Relaxed structures: Pm-3m NiAl(110) on Fm-3m Co2MnSi(110)

2 cells of NiAl(110) on 1 of Co2MnSi(110), with [1-10] along [1-10]; the film is strained by −2.5% and −2.5% in the plane and +1.5% along its normal. The learned potential PET-MAD placed the film on the substrate, for up to three pairs of terminations. DFT then relaxed up to 6 Å on each side of the interface, with the rest of the substrate held and the rest of the film rigid, and the same atoms of each slab alone.

The interface (12 Al, 12 Co, 6 Mn, 12 Ni and 6 Si atoms), relaxed in r2SCAN+rVV10:
48
Lattice="3.9407 0 0 0 5.573 0 0 0 35.84" pbc="T T F"
Si 1.97 0 6.851
Co 0 1.393 6.851
Mn 1.97 2.787 6.851
Co 0 4.18 6.851
Mn 0 0 8.822
Co 1.97 1.393 8.822
Si 0 2.787 8.822
Co 1.97 4.18 8.822
Si 1.97 0 10.792
Co 0 1.393 10.792
Mn 1.97 2.787 10.792
Co 0 4.18 10.792
Mn 3.939 0 12.759
Co 1.969 1.391 12.762
Si 3.939 2.787 12.756
Co 1.969 4.182 12.762
Si 1.972 0 14.74
Co 0.002 1.387 14.729
Mn 1.973 2.786 14.724
Co 0.002 4.185 14.729
Mn 3.939 0 16.701
Co 1.969 1.431 16.724
Si 3.939 2.786 16.658
Co 1.969 4.142 16.724
Al 1.97 0 18.699
Ni 3.94 1.431 18.716
Ni 3.94 4.141 18.714
Al 1.97 2.786 18.753
Al 0.001 0 20.767
Ni 1.972 1.383 20.768
Al 0.001 2.786 20.79
Ni 1.971 4.189 20.769
Al 1.972 -0.001 22.831
Ni 0.002 1.392 22.834
Al 1.972 2.786 22.829
Ni 0.002 4.18 22.833
Al 0.002 0 24.887
Ni 1.972 1.393 24.895
Al 0.002 2.786 24.887
Ni 1.972 4.179 24.895
Al 1.972 0 26.941
Ni 0.002 1.392 26.895
Al 1.972 2.786 26.941
Ni 0.002 4.179 26.895
Ni 1.971 1.393 28.89
Ni 1.971 4.179 28.89
Al 0.001 0.001 29.064
Al 0.001 2.787 29.064

The strained slab of Pm-3m NiAl(110) alone (12 Al and 12 Ni atoms), relaxed in r2SCAN+rVV10:
24
Lattice="3.9407 0 0 0 5.573 0 0 0 24" pbc="T T F"
Al 1.972 2.785 6.739
Al 1.972 5.571 6.739
Ni 0.002 1.391 6.985
Ni 0.002 4.178 6.985
Ni 1.972 1.391 8.92
Al 0.002 2.785 8.912
Ni 1.972 4.178 8.92
Al 0.002 5.571 8.912
Ni 0.002 1.391 10.945
Ni 0.002 4.178 10.945
Al 1.973 2.785 10.964
Al 1.973 5.571 10.964
Ni 1.973 1.391 13.024
Al 0.003 2.785 13.016
Ni 1.973 4.178 13.024
Al 0.003 5.571 13.016
Ni 0.003 1.391 15.024
Ni 0.003 4.178 15.024
Al 1.973 2.785 15.07
Al 1.973 5.571 15.07
Ni 1.972 1.391 17.02
Ni 1.972 4.178 17.02
Al 0.002 2.786 17.194
Al 0.002 5.572 17.194
